Relaxed structures: Cu(111) on Mg2SiO4(100) (olivine structure)

The metal film is strained to fit the substrate, and the learned potential PET-MAD placed it. DFT then relaxed the substrate's upper half and the film's two nearest planes, with the rest of the film rigid.

The substrate's slab alone (24 Mg, 48 O and 12 Si atoms), relaxed in r2SCAN+rVV10:
84
Lattice="-5.9557 4.7432 0 -5.9557 -9.4864 0 0 0 28.295" pbc="T T F"
Mg -7.447 -6.914 5.5
Mg -7.447 -2.17 5.5
Mg -1.492 -2.17 5.5
O -9.093 -6.077 5.678
O -5.801 -6.078 5.678
O -9.093 -1.334 5.678
O -5.801 -1.334 5.678
O -3.137 -1.334 5.678
O -5.801 3.409 5.678
Si -4.469 -6.73 6.357
Si -4.469 -1.987 6.357
Si -4.469 2.757 6.357
O -10.424 -3.578 6.511
O -4.469 -3.578 6.511
O -4.469 1.166 6.511
O -7.447 -8.232 6.859
O -7.447 -3.489 6.859
O -7.447 1.255 6.859
Mg -11.864 -4.72 7.341
Mg -8.986 -4.72 7.342
Mg -5.908 -4.72 7.341
Mg -3.03 -4.72 7.342
Mg -5.908 0.024 7.341
Mg -3.03 0.024 7.342
O -4.469 -6.024 7.875
O -4.469 -1.28 7.875
O -4.469 3.463 7.875
O -7.446 -5.875 8.245
O -7.446 -1.131 8.245
O -1.491 -1.131 8.245
Si -7.446 -7.482 8.363
Si -7.446 -2.739 8.363
Si -7.446 2.004 8.363
O -6.149 -8.187 9.05
O -6.149 -3.444 9.05
O -6.149 1.299 9.05
O -8.743 -3.445 9.05
O -2.788 -3.445 9.05
O -2.788 1.299 9.05
Mg -10.423 -2.413 9.618
Mg -4.467 -2.413 9.618
Mg -4.467 2.331 9.618
Mg -7.446 -4.773 10.202
Mg -7.446 -0.03 10.202
Mg -1.491 -0.03 10.202
O -9.126 -5.814 10.746
O -5.767 -5.814 10.746
O -9.126 -1.071 10.746
O -5.767 -1.071 10.746
O -3.171 -1.071 10.746
O -5.767 3.672 10.746
Si -10.425 -5.108 11.431
Si -4.469 -5.108 11.431
Si -4.469 -0.365 11.431
O -10.424 -3.5 11.55
O -4.469 -3.5 11.55
O -4.469 1.243 11.55
O -7.447 -3.645 11.928
O -7.447 1.098 11.928
O -1.491 1.098 11.928
Mg -8.887 -7.086 12.456
Mg -6.007 -7.086 12.455
Mg -8.887 -2.343 12.456
Mg -6.007 -2.343 12.455
Mg -2.931 -2.343 12.456
Mg -6.007 2.4 12.455
O -10.425 -5.856 12.938
O -4.469 -5.856 12.938
O -4.469 -1.113 12.938
O -7.447 -5.943 13.286
O -7.447 -1.2 13.286
O -1.491 -1.2 13.286
Si -7.447 -4.353 13.447
Si -7.447 0.391 13.447
Si -1.491 0.391 13.447
O -6.115 -8.443 14.124
O -8.779 -3.7 14.124
O -6.115 -3.7 14.124
O -2.823 -3.7 14.124
O -6.115 1.043 14.124
O -2.823 1.043 14.124
Mg -10.425 -4.537 14.296
Mg -4.469 -4.537 14.296
Mg -4.469 0.206 14.296

The strained film alone (60 Cu atoms), relaxed in r2SCAN+rVV10:
60
Lattice="-5.9557 4.7432 0 -5.9557 -9.4864 0 0 0 28.295" pbc="T T F"
Cu -5.925 -7.634 16.613
Cu -7.91 -6.053 16.613
Cu -5.528 -5.105 16.613
Cu -9.895 -4.472 16.613
Cu -3.145 -4.156 16.613
Cu -7.513 -3.524 16.613
Cu -5.13 -2.575 16.613
Cu -9.498 -1.943 16.613
Cu -2.748 -1.626 16.613
Cu -7.116 -0.994 16.613
Cu -4.733 -0.045 16.613
Cu -2.351 0.903 16.613
Cu -6.719 1.536 16.613
Cu -4.336 2.484 16.613
Cu -6.322 4.065 16.613
Cu -7.385 -7.43 18.633
Cu -5.003 -6.482 18.633
Cu -9.37 -5.849 18.633
Cu -6.988 -4.901 18.633
Cu -11.356 -4.268 18.633
Cu -4.606 -3.952 18.633
Cu -8.973 -3.32 18.633
Cu -2.224 -3.003 18.633
Cu -6.591 -2.371 18.633
Cu -4.209 -1.422 18.633
Cu -8.576 -0.79 18.633
Cu -1.826 -0.474 18.633
Cu -6.194 0.159 18.633
Cu -3.812 1.107 18.633
Cu -5.797 2.688 18.633
Cu -6.464 -6.275 20.665
Cu -4.081 -5.326 20.665
Cu -8.449 -4.694 20.665
Cu -6.066 -3.745 20.665
Cu -10.434 -3.113 20.665
Cu -3.684 -2.797 20.665
Cu -8.052 -2.164 20.665
Cu -1.302 -1.848 20.665
Cu -5.669 -1.216 20.665
Cu -3.287 -0.267 20.665
Cu -7.655 0.365 20.665
Cu -0.905 0.682 20.665
Cu -5.272 1.314 20.665
Cu -2.89 2.263 20.665
Cu -4.875 3.844 20.665
Cu -5.934 -7.645 22.72
Cu -7.919 -6.064 22.72
Cu -5.537 -5.116 22.72
Cu -9.905 -4.483 22.72
Cu -3.155 -4.167 22.72
Cu -7.522 -3.534 22.72
Cu -5.14 -2.586 22.72
Cu -9.508 -1.953 22.72
Cu -2.758 -1.637 22.72
Cu -7.125 -1.005 22.72
Cu -4.743 -0.056 22.72
Cu -2.361 0.892 22.72
Cu -6.728 1.525 22.72
Cu -4.346 2.474 22.72
Cu -6.331 4.055 22.72
